Relaxed structures: Fm-3m LaP(100) on Fm-3m GeTe(100)

5 cells of LaP(100) on 5 of GeTe(100), with [03-1] along [01-3]; the film is strained by −1.7% and −1.7% in the plane and +0.7% along its normal. The learned potential PET-MAD placed the film on the substrate, for up to three pairs of terminations. DFT then relaxed up to 6 Å on each side of the interface, with the rest of the substrate held and the rest of the film rigid, and the same atoms of each slab alone.

The interface (40 Ge, 40 La, 40 P and 40 Te atoms), relaxed in r2SCAN+rVV10:
160
Lattice="4.2036 8.4071 0 -8.4071 4.2036 0 0 0 60.48" pbc="T T F"
Te -4.203 4.084 7.717
Te 0.001 4.084 7.717
Te -4.203 8.287 7.717
Te 0.001 8.288 7.717
Te -4.203 12.491 7.717
Ge -2.101 2.268 7.889
Ge -6.304 6.472 7.889
Ge -2.101 6.472 7.889
Ge 2.103 6.472 7.889
Ge -2.101 10.676 7.889
Ge -0.004 0.092 10.551
Ge -4.208 4.295 10.551
Ge -0.004 4.295 10.551
Ge -4.208 8.499 10.551
Ge -0.004 8.499 10.551
Te -2.101 2.001 10.67
Te -6.305 6.205 10.67
Te -2.101 6.205 10.67
Te 2.102 6.205 10.67
Te -2.101 10.408 10.67
Te 0 0 13.693
Ge -2.102 2.102 13.693
Te -4.204 4.204 13.693
Te 0 4.204 13.693
Ge -6.305 6.305 13.693
Ge -2.102 6.305 13.693
Ge 2.102 6.305 13.693
Te -4.204 8.407 13.693
Te 0 8.407 13.693
Ge -2.102 10.509 13.693
Ge 0 0 16.666
Te -2.102 2.102 16.666
Ge -4.204 4.204 16.666
Ge 0 4.204 16.666
Te -6.305 6.305 16.666
Te -2.102 6.305 16.666
Te 2.102 6.305 16.666
Ge -4.204 8.407 16.666
Ge 0 8.407 16.666
Te -2.102 10.509 16.666
Te 0 0 19.638
Ge -2.102 2.102 19.638
Te -4.204 4.204 19.638
Te 0 4.204 19.638
Ge -6.305 6.305 19.638
Ge -2.102 6.305 19.638
Ge 2.102 6.305 19.638
Te -4.204 8.407 19.638
Te 0 8.407 19.638
Ge -2.102 10.509 19.638
Ge 0 0 22.61
Te -2.102 2.102 22.61
Ge -4.204 4.204 22.61
Ge 0 4.204 22.61
Te -6.305 6.305 22.61
Te -2.102 6.305 22.61
Te 2.102 6.305 22.61
Ge -4.204 8.407 22.61
Ge 0 8.407 22.61
Te -2.102 10.509 22.61
Te -0.019 4.183 25.536
Ge -2.034 10.474 25.541
Ge -2.099 2.106 25.606
Te 0.01 8.4 25.588
Te -4.188 4.196 25.687
Ge -2.015 6.336 25.714
Ge -6.375 6.412 25.668
Te -4.209 12.567 25.726
Ge 1.978 6.296 25.779
Te -4.181 8.389 25.766
Te -1.982 2.179 28.533
Ge -4.267 4.494 28.454
Te -6.355 6.325 28.521
Te -2.041 10.53 28.517
Ge -4.159 12.542 28.485
Te -2.07 6.3 28.575
Te 2.091 6.268 28.606
Ge -4.016 8.53 28.58
Ge 0.01 4.303 29.136
Ge 0.221 9.118 29.436
La -3.065 4.506 31.545
La -0.47 1.078 31.569
P -0.079 4.066 31.58
La 0.31 6.976 31.636
La -5.505 7.856 31.57
P 0.699 9.918 31.713
P -5.939 4.883 31.766
P 3.289 6.615 31.805
P -2.636 7.463 31.792
La -2.253 10.382 31.792
P -0.528 1.135 34.612
P -3.025 4.455 34.61
P -5.585 7.843 34.643
La -0.1 4.049 34.669
La -5.979 4.908 34.681
La 3.25 6.576 34.705
P 0.314 6.984 34.658
La -2.631 7.404 34.697
La 0.74 9.931 34.688
P -2.194 10.361 34.744
La -0.522 1.108 37.708
P -0.102 4.05 37.708
La -3.044 4.47 37.708
P -5.987 4.891 37.708
P 3.261 6.572 37.708
La 0.319 6.993 37.708
P -2.624 7.413 37.708
La -5.566 7.833 37.708
P 0.739 9.935 37.708
La -2.203 10.355 37.708
P -0.522 1.108 40.754
La -0.102 4.05 40.754
P -3.044 4.47 40.754
La -5.987 4.891 40.754
La 3.261 6.572 40.754
P 0.319 6.993 40.754
La -2.624 7.413 40.754
P -5.566 7.833 40.754
La 0.739 9.935 40.754
P -2.203 10.355 40.754
La -0.522 1.108 43.8
P -0.102 4.05 43.8
La -3.044 4.47 43.8
P -5.987 4.891 43.8
P 3.261 6.572 43.8
La 0.319 6.993 43.8
P -2.624 7.413 43.8
La -5.566 7.833 43.8
P 0.739 9.935 43.8
La -2.203 10.355 43.8
P -0.522 1.108 46.845
La -0.102 4.05 46.845
P -3.044 4.47 46.845
La -5.987 4.891 46.845
La 3.261 6.572 46.845
P 0.319 6.993 46.845
La -2.624 7.413 46.845
P -5.566 7.833 46.845
La 0.739 9.935 46.845
P -2.203 10.355 46.845
La -0.518 1.113 49.838
La -3.041 4.475 49.838
La 0.322 6.998 49.838
La -5.563 7.838 49.838
La -2.2 10.36 49.838
P -0.102 4.055 49.87
P -5.987 4.895 49.87
P 3.26 6.577 49.87
P -2.624 7.417 49.87
P 0.738 9.94 49.87
P -0.516 1.116 52.849
La -0.096 4.058 52.798
P -3.038 4.479 52.849
La -5.981 4.899 52.798
La 3.267 6.58 52.798
P 0.325 7.001 52.849
La -2.618 7.421 52.798
P -5.56 7.842 52.849
La 0.745 9.943 52.798
P -2.197 10.364 52.849

The strained slab of Fm-3m LaP(100) alone (40 La and 40 P atoms), relaxed in r2SCAN+rVV10:
80
Lattice="4.2036 8.4071 0 -8.4071 4.2036 0 0 0 34.56" pbc="T T F"
La -0.519 1.093 6.699
P -0.098 4.036 6.685
La -3.041 4.456 6.699
P -5.983 4.876 6.685
P 3.265 6.558 6.685
La 0.322 6.978 6.699
P -2.62 7.398 6.685
La -5.563 7.819 6.699
P 0.743 9.921 6.685
La -2.2 10.341 6.699
P -0.519 1.091 9.668
La -0.099 4.034 9.672
P -3.042 4.454 9.668
La -5.984 4.874 9.672
La 3.264 6.556 9.672
P 0.321 6.976 9.668
La -2.621 7.396 9.672
P -5.564 7.817 9.668
La 0.741 9.918 9.672
P -2.201 10.339 9.668
La -0.521 1.088 12.712
P -0.101 4.03 12.712
La -3.043 4.451 12.712
P -5.986 4.871 12.712
P 3.262 6.553 12.712
La 0.319 6.973 12.712
P -2.623 7.393 12.712
La -5.566 7.814 12.712
P 0.74 9.915 12.712
La -2.203 10.336 12.712
P -0.521 1.088 15.758
La -0.101 4.03 15.758
P -3.043 4.451 15.758
La -5.986 4.871 15.758
La 3.262 6.553 15.758
P 0.319 6.973 15.758
La -2.623 7.393 15.758
P -5.566 7.814 15.758
La 0.74 9.915 15.758
P -2.203 10.336 15.758
La -0.521 1.088 18.803
P -0.101 4.03 18.803
La -3.043 4.451 18.803
P -5.986 4.871 18.803
P 3.262 6.553 18.803
La 0.319 6.973 18.803
P -2.623 7.393 18.803
La -5.566 7.814 18.803
P 0.74 9.915 18.803
La -2.203 10.336 18.803
P -0.521 1.088 21.849
La -0.101 4.03 21.849
P -3.043 4.451 21.849
La -5.986 4.871 21.849
La 3.262 6.553 21.849
P 0.319 6.973 21.849
La -2.623 7.393 21.849
P -5.566 7.814 21.849
La 0.74 9.915 21.849
P -2.203 10.336 21.849
La -0.518 1.093 24.842
La -3.04 4.456 24.842
La 0.323 6.978 24.842
La -5.562 7.819 24.842
La -2.199 10.341 24.842
P -0.102 4.035 24.874
P -5.987 4.876 24.874
P 3.261 6.557 24.874
P -2.624 7.398 24.874
P 0.739 9.92 24.874
La -0.095 4.038 27.802
La -5.98 4.879 27.802
La 3.268 6.561 27.802
La -2.617 7.401 27.802
La 0.745 9.923 27.802
P -0.515 1.096 27.853
P -3.037 4.459 27.853
P 0.325 6.981 27.853
P -5.559 7.822 27.853
P -2.197 10.344 27.853
